Relaxed structures from a DFT study of rutile TiO2 with 1 Si for Ti in 8 formula units; (110) film clamped to the lattice of MoO2

They can include metastable forms, forms that only their symmetry keeps from distorting, and reference structures, such as a clean host or a free molecule. Many lattices were held, and may come from another functional. Learned potentials proposed many of the starting structures, and made any amorphous part.

A crystal, started in the rutile structure (Ti7SiO16), relaxed in PBEsol while clamped as a (110) film:
{"group": "Cm", "cell": {"a": 13.029, "b": 6.475, "c": 6.833, "beta": 121.63}, "sites": [["O", "2a", 0.1227, 0.5, 0.8133], ["O", "2a", 0.1228, 0.5, 0.428], ["O", "2a", 0.1266, 0, 0.937], ["O", "2a", 0.1272, 0, 0.323], ["O", "2a", 0.3739, 0, 0.1766], ["O", "2a", 0.3743, 0.5, 0.0747], ["O", "2a", 0.3782, 0, 0.5739], ["O", "2a", 0.3787, 0.5, 0.6961], ["O", "4b", 0.0032, 0.3047, 0.0046], ["O", "4b", 0.2468, 0.1949, 0.7496], ["O", "4b", 0.2626, 0.3151, 0.2561], ["O", "4b", 0.4881, 0.315, 0.4799], ["Si", "2a", 0.3756, 0.5, 0.3271], ["Ti", "2a", 0.1205, 0, 0.6599], ["Ti", "2a", 0.128, 0.5, 0.0926], ["Ti", "2a", 0.2496, 0.5, 0.7256], ["Ti", "2a", 0.2519, 0, 0.2782], ["Ti", "2a", 0.3749, 0, 0.9023], ["Ti", "2a", 0.4984, 0, 0.4918], ["Ti", "2a", 0.4994, 0.5, 0.0074]]}

A crystal, started in the rutile structure (Ti7SiO16), relaxed in r2SCAN+rVV10 while clamped as a (110) film:
{"group": "Cm", "cell": {"a": 13.059, "b": 6.459, "c": 6.843, "beta": 121.6}, "sites": [["O", "2a", 0.1223, 0.5, 0.8133], ["O", "2a", 0.1228, 0.5, 0.4283], ["O", "2a", 0.1263, 0, 0.9366], ["O", "2a", 0.1276, 0, 0.3233], ["O", "2a", 0.3741, 0, 0.1767], ["O", "2a", 0.3745, 0.5, 0.0749], ["O", "2a", 0.378, 0, 0.574], ["O", "2a", 0.3784, 0.5, 0.6975], ["O", "4b", 0.0033, 0.3047, 0.0052], ["O", "4b", 0.2466, 0.195, 0.7502], ["O", "4b", 0.2633, 0.3156, 0.2558], ["O", "4b", 0.4874, 0.3156, 0.479], ["Si", "2a", 0.3756, 0.5, 0.3241], ["Ti", "2a", 0.1199, 0, 0.6593], ["Ti", "2a", 0.1285, 0.5, 0.0935], ["Ti", "2a", 0.2497, 0.5, 0.7258], ["Ti", "2a", 0.2522, 0, 0.2793], ["Ti", "2a", 0.3748, 0, 0.9023], ["Ti", "2a", 0.4984, 0, 0.4914], ["Ti", "2a", 0.4997, 0.5, 0.007]]}

A crystal, started in the rutile structure (Ti7SiO16), relaxed in LDA while clamped as a (110) film:
{"group": "Cm", "cell": {"a": 12.96, "b": 6.411, "c": 6.802, "beta": 121.66}, "sites": [["O", "2a", 0.1227, 0.5, 0.4267], ["O", "2a", 0.123, 0.5, 0.8137], ["O", "2a", 0.1268, 0, 0.9373], ["O", "2a", 0.1269, 0, 0.3238], ["O", "2a", 0.3737, 0, 0.1764], ["O", "2a", 0.3741, 0.5, 0.0742], ["O", "2a", 0.3784, 0, 0.5751], ["O", "2a", 0.3789, 0.5, 0.6953], ["O", "4b", 0.0032, 0.3044, 0.0046], ["O", "4b", 0.2467, 0.1953, 0.7494], ["O", "4b", 0.2626, 0.3142, 0.2561], ["O", "4b", 0.4881, 0.3142, 0.4796], ["Si", "2a", 0.3756, 0.5, 0.3269], ["Ti", "2a", 0.1205, 0, 0.6599], ["Ti", "2a", 0.128, 0.5, 0.0931], ["Ti", "2a", 0.2496, 0.5, 0.725], ["Ti", "2a", 0.2519, 0, 0.2786], ["Ti", "2a", 0.3749, 0, 0.9026], ["Ti", "2a", 0.4985, 0, 0.4924], ["Ti", "2a", 0.4995, 0.5, 0.0074]]}

A crystal, started in the rutile structure (Ti7SiO16), loosely relaxed in PBEsol while clamped as a (110) film:
{"group": "Imm2", "cell": {"a": 6.476, "b": 11.093, "c": 6.833}, "sites": [["O", "2a", 0, 0, 0.1981], ["O", "2a", 0, 0, 0.8192], ["O", "2b", 0, 0.5, 0.1961], ["O", "2b", 0, 0.5, 0.8016], ["O", "4d", 0, 0.2512, 0.804], ["O", "4d", 0, 0.2527, 0.1906], ["O", "8e", 0.1851, 0.1123, 0.4908], ["O", "8e", 0.1952, 0.3716, 0.5005], ["Si", "2a", 0, 0, 0.4471], ["Ti", "2b", 0, 0.5, 0.5329], ["Ti", "4d", 0, 0.125, 0.9939], ["Ti", "4d", 0, 0.2455, 0.5271], ["Ti", "4d", 0, 0.3761, 0.0169]]}

A crystal, started in the rutile structure (Ti7SiO16), loosely relaxed in PBEsol while clamped as a (110) film:
{"group": "C2", "cell": {"a": 12.856, "b": 6.833, "c": 6.503, "beta": 120.36}, "sites": [["O", "2a", 0, 0.186, 0], ["O", "2a", 0, 0.5778, 0], ["O", "2b", 0, 0.0813, 0.5], ["O", "2b", 0, 0.6994, 0.5], ["O", "4c", 0.1112, 0.3744, 0.7956], ["O", "4c", 0.1136, 0.3729, 0.4294], ["O", "4c", 0.1258, 0.8835, 0.9287], ["O", "4c", 0.1292, 0.8821, 0.3223], ["O", "4c", 0.2465, 0.5763, 0.2435], ["O", "4c", 0.249, 0.1902, 0.2472], ["Si", "2b", 0, 0.3326, 0.5], ["Ti", "2a", 0, 0.8523, 0], ["Ti", "4c", 0.1236, 0.3676, 0.1373], ["Ti", "4c", 0.1251, 0.8727, 0.6174], ["Ti", "4c", 0.247, 0.3529, 0.7598]]}
